Relaxed structures: Hf2ZrIr9

The amount of Pd in Hf2ZrIr9 was varied, by putting it in place of one Ir atom (site 3 of 4) in cells of 48, 24 and 12 atoms. In each cell the atoms and the lattice relaxed.

Hf2ZrIr9 (P4/mmm), relaxed in HSE12+SOC (our DFT code):
{"group": "P4/mmm", "cell": {"a": 3.929, "c": 11.789}, "sites": [["Hf", "2g", 0, 0, 0.3338], ["Ir", "1c", 0.5, 0.5, 0], ["Ir", "2e", 0, 0.5, 0.5], ["Ir", "2h", 0.5, 0.5, 0.3334], ["Ir", "4i", 0, 0.5, 0.1672], ["Zr", "1a", 0, 0, 0]]}

Hf2ZrIr9 (P4/mmm), relaxed in LDA (SIESTA):
{"group": "P4/mmm", "cell": {"a": 3.901, "c": 11.703}, "sites": [["Hf", "2g", 0, 0, 0.3339], ["Ir", "1c", 0.5, 0.5, 0], ["Ir", "2e", 0, 0.5, 0.5], ["Ir", "2h", 0.5, 0.5, 0.3337], ["Ir", "4i", 0, 0.5, 0.1679], ["Zr", "1a", 0, 0, 0]]}

Pd substituting for Ir (site 3 of 4) in Hf2ZrIr9 (P4/mmm), 2.78% Pd, relaxed in r2SCAN (our DFT code):
{"group": "I4mm", "cell": {"a": 7.897, "c": 23.671}, "sites": [["Hf", "8c", 0.2486, 0.2486, 0.5831], ["Hf", "8c", 0.25, 0.25, 0.4168], ["Ir", "2a", 0, 0, 0.2496], ["Ir", "2a", 0, 0, 0.4166], ["Ir", "2a", 0, 0, 0.5832], ["Ir", "2a", 0, 0, 0.7502], ["Ir", "2a", 0, 0, 0.9171], ["Ir", "4b", 0, 0.5, 0.0833], ["Ir", "4b", 0, 0.5, 0.2498], ["Ir", "4b", 0, 0.5, 0.4169], ["Ir", "8d", 0, 0.2496, 0.6661], ["Ir", "8d", 0, 0.2496, 0.5001], ["Ir", "8d", 0, 0.2501, 0.3338], ["Ir", "8d", 0, 0.2501, 0.8338], ["Ir", "8d", 0, 0.2502, 0.1666], ["Ir", "8d", 0, 0.2503, 0.9996], ["Pd", "2a", 0, 0, 0.0831], ["Zr", "8c", 0.25, 0.25, 0.7501]]}

Pd substituting for Ir (site 3 of 4) in Hf2ZrIr9 (P4/mmm), 2.78% Pd, relaxed in PBEsol (our DFT code):
{"group": "I4mm", "cell": {"a": 7.856, "c": 23.563}, "sites": [["Hf", "8c", 0.2489, 0.2489, 0.5832], ["Hf", "8c", 0.25, 0.25, 0.4168], ["Ir", "2a", 0, 0, 0.2496], ["Ir", "2a", 0, 0, 0.4167], ["Ir", "2a", 0, 0, 0.5832], ["Ir", "2a", 0, 0, 0.7501], ["Ir", "2a", 0, 0, 0.9171], ["Ir", "4b", 0, 0.5, 0.0833], ["Ir", "4b", 0, 0.5, 0.2499], ["Ir", "4b", 0, 0.5, 0.4169], ["Ir", "8d", 0, 0.2497, 0.6662], ["Ir", "8d", 0, 0.2497, 0.5001], ["Ir", "8d", 0, 0.25, 0.3336], ["Ir", "8d", 0, 0.2501, 0.8337], ["Ir", "8d", 0, 0.2502, 0.1668], ["Ir", "8d", 0, 0.2503, 0.9996], ["Pd", "2a", 0, 0, 0.0832], ["Zr", "8c", 0.25, 0.25, 0.7501]]}

Pd substituting for Ir (site 3 of 4) in Hf2ZrIr9 (P4/mmm), 2.78% Pd, relaxed in HSE06 (our DFT code):
{"group": "I4mm", "cell": {"a": 7.872, "c": 23.578}, "sites": [["Hf", "8c", 0.2484, 0.2484, 0.5832], ["Hf", "8c", 0.2499, 0.2499, 0.9167], ["Ir", "2a", 0, 0, 0.2497], ["Ir", "2a", 0, 0, 0.4164], ["Ir", "2a", 0, 0, 0.5833], ["Ir", "2a", 0, 0, 0.7503], ["Ir", "2a", 0, 0, 0.917], ["Ir", "4b", 0, 0.5, 0.0833], ["Ir", "4b", 0, 0.5, 0.2497], ["Ir", "4b", 0, 0.5, 0.417], ["Ir", "8d", 0, 0.2493, 0.6663], ["Ir", "8d", 0, 0.2494, 0.5001], ["Ir", "8d", 0, 0.2502, 0.3336], ["Ir", "8d", 0, 0.2503, 0.1669], ["Ir", "8d", 0, 0.2503, 0.8335], ["Ir", "8d", 0, 0.2503, 0.9996], ["Pd", "2a", 0, 0, 0.0832], ["Zr", "8c", 0.2499, 0.2499, 0.2502]]}

Pd substituting for Ir (site 3 of 4) in Hf2ZrIr9 (P4/mmm), 5.56% Pd, relaxed in r2SCAN (our DFT code):
{"group": "I4mm", "cell": {"a": 5.585, "c": 23.673}, "sites": [["Hf", "4b", 0, 0.5, 0.1667], ["Hf", "4b", 0, 0.5, 0.3331], ["Ir", "2a", 0, 0, 0.1667], ["Ir", "2a", 0, 0, 0.5001], ["Ir", "2a", 0, 0, 0.6672], ["Ir", "2a", 0, 0, 0.8333], ["Ir", "2a", 0, 0, 0.9995], ["Ir", "8c", 0.2496, 0.2496, 0.4165], ["Ir", "8c", 0.2497, 0.2497, 0.2497], ["Ir", "8c", 0.25, 0.25, 0.5838], ["Pd", "2a", 0, 0, 0.3331], ["Zr", "4b", 0, 0.5, 0.0002]]}

Pd substituting for Ir (site 3 of 4) in Hf2ZrIr9 (P4/mmm), 5.56% Pd, relaxed in PBEsol (our DFT code):
{"group": "I4mm", "cell": {"a": 5.554, "c": 23.576}, "sites": [["Hf", "4b", 0, 0.5, 0.1667], ["Hf", "4b", 0, 0.5, 0.3332], ["Ir", "2a", 0, 0, 0.1667], ["Ir", "2a", 0, 0, 0.5001], ["Ir", "2a", 0, 0, 0.6671], ["Ir", "2a", 0, 0, 0.8333], ["Ir", "2a", 0, 0, 0.9996], ["Ir", "8c", 0.2497, 0.2497, 0.4166], ["Ir", "8c", 0.2498, 0.2498, 0.2497], ["Ir", "8c", 0.25, 0.25, 0.5837], ["Pd", "2a", 0, 0, 0.3332], ["Zr", "4b", 0, 0.5, 0.0001]]}

Pd substituting for Ir (site 3 of 4) in Hf2ZrIr9 (P4/mmm), 5.56% Pd, relaxed in HSE06 (our DFT code):
{"group": "I4mm", "cell": {"a": 5.568, "c": 23.578}, "sites": [["Hf", "4b", 0, 0.5, 0.1666], ["Hf", "4b", 0, 0.5, 0.3332], ["Ir", "2a", 0, 0, 0.1666], ["Ir", "2a", 0, 0, 0.5001], ["Ir", "2a", 0, 0, 0.6673], ["Ir", "2a", 0, 0, 0.8333], ["Ir", "2a", 0, 0, 0.9994], ["Ir", "8c", 0.2495, 0.2495, 0.4167], ["Ir", "8c", 0.2495, 0.2495, 0.2498], ["Ir", "8c", 0.25, 0.25, 0.5835], ["Pd", "2a", 0, 0, 0.3332], ["Zr", "4b", 0, 0.5, 0.0003]]}

Pd substituting for Ir (site 3 of 4) in Hf2ZrIr9 (P4/mmm), 11.1% Pd, relaxed in r2SCAN (our DFT code):
12
Lattice="3.9568 0 0 0 3.9568 0 0 0 11.8063" pbc="T T T"
Ir 1.978 1.978 0.013
Ir 1.978 0 1.965
Ir 0 1.978 1.965
Hf 0 0 3.94
Pd 1.978 1.978 3.94
Ir 1.978 0 5.916
Ir 0 1.978 5.916
Hf 0 0 7.876
Ir 1.978 1.978 7.856
Ir 1.978 0 9.828
Ir 0 1.978 9.828
Zr 0 0 11.796

Pd substituting for Ir (site 3 of 4) in Hf2ZrIr9 (P4/mmm), 11.1% Pd, relaxed in PBEsol (our DFT code):
12
Lattice="3.9355 0 0 0 3.9355 0 0 0 11.7519" pbc="T T T"
Ir 1.968 1.968 0.011
Ir 1.968 0 1.953
Ir 0 1.968 1.953
Hf 0 0 3.92
Pd 1.968 1.968 3.921
Ir 1.968 0 5.889
Ir 0 1.968 5.889
Hf 0 0 7.838
Ir 1.968 1.968 7.822
Ir 1.968 0 9.786
Ir 0 1.968 9.786
Zr 0 0 11.744

Pd substituting for Ir (site 3 of 4) in Hf2ZrIr9 (P4/mmm), 11.1% Pd, relaxed in HSE06 (our DFT code):
12
Lattice="3.9443 0 0 0 3.9443 0 0 0 11.7644" pbc="T T T"
Ir 1.972 1.972 0.013
Ir 1.972 0 1.952
Ir 0 1.972 1.952
Hf 0 0 3.925
Pd 1.972 1.972 3.924
Ir 1.972 0 5.896
Ir 0 1.972 5.896
Ir 1.972 1.972 7.829
Hf 0 0 7.852
Ir 1.972 0 9.798
Ir 0 1.972 9.798
Zr 0 0 11.752

Pd substituting for Ir (site 3 of 4) in Hf2ZrIr9 (P4/mmm), 11.1% Pd, relaxed in HSE12+SOC (our DFT code):
12
Lattice="3.9384 0 0 0 3.9384 0 0 0 11.7694" pbc="T T T"
Ir 1.969 1.969 0.013
Ir 1.969 0 1.954
Ir 0 1.969 1.954
Hf 0 0 3.927
Pd 1.969 1.969 3.926
Ir 1.969 0 5.898
Ir 0 1.969 5.898
Ir 1.969 1.969 7.832
Hf 0 0 7.858
Ir 1.969 0 9.802
Ir 0 1.969 9.802
Zr 0 0 11.753

Pd substituting for Ir (site 3 of 4) in Hf2ZrIr9 (P4/mmm), 11.1% Pd, relaxed in LDA (SIESTA):
12
Lattice="3.9094 0 0 0 3.9094 0 0 0 11.6615" pbc="T T T"
Ir 1.955 1.955 0.012
Ir 1.955 0 1.948
Ir 0 1.955 1.948
Hf 0 0 3.892
Pd 1.955 1.955 3.894
Ir 1.955 0 5.839
Ir 0 1.955 5.839
Hf 0 0 7.771
Ir 1.955 1.955 7.759
Ir 1.955 0 9.704
Ir 0 1.955 9.704
Zr 0 0 11.657
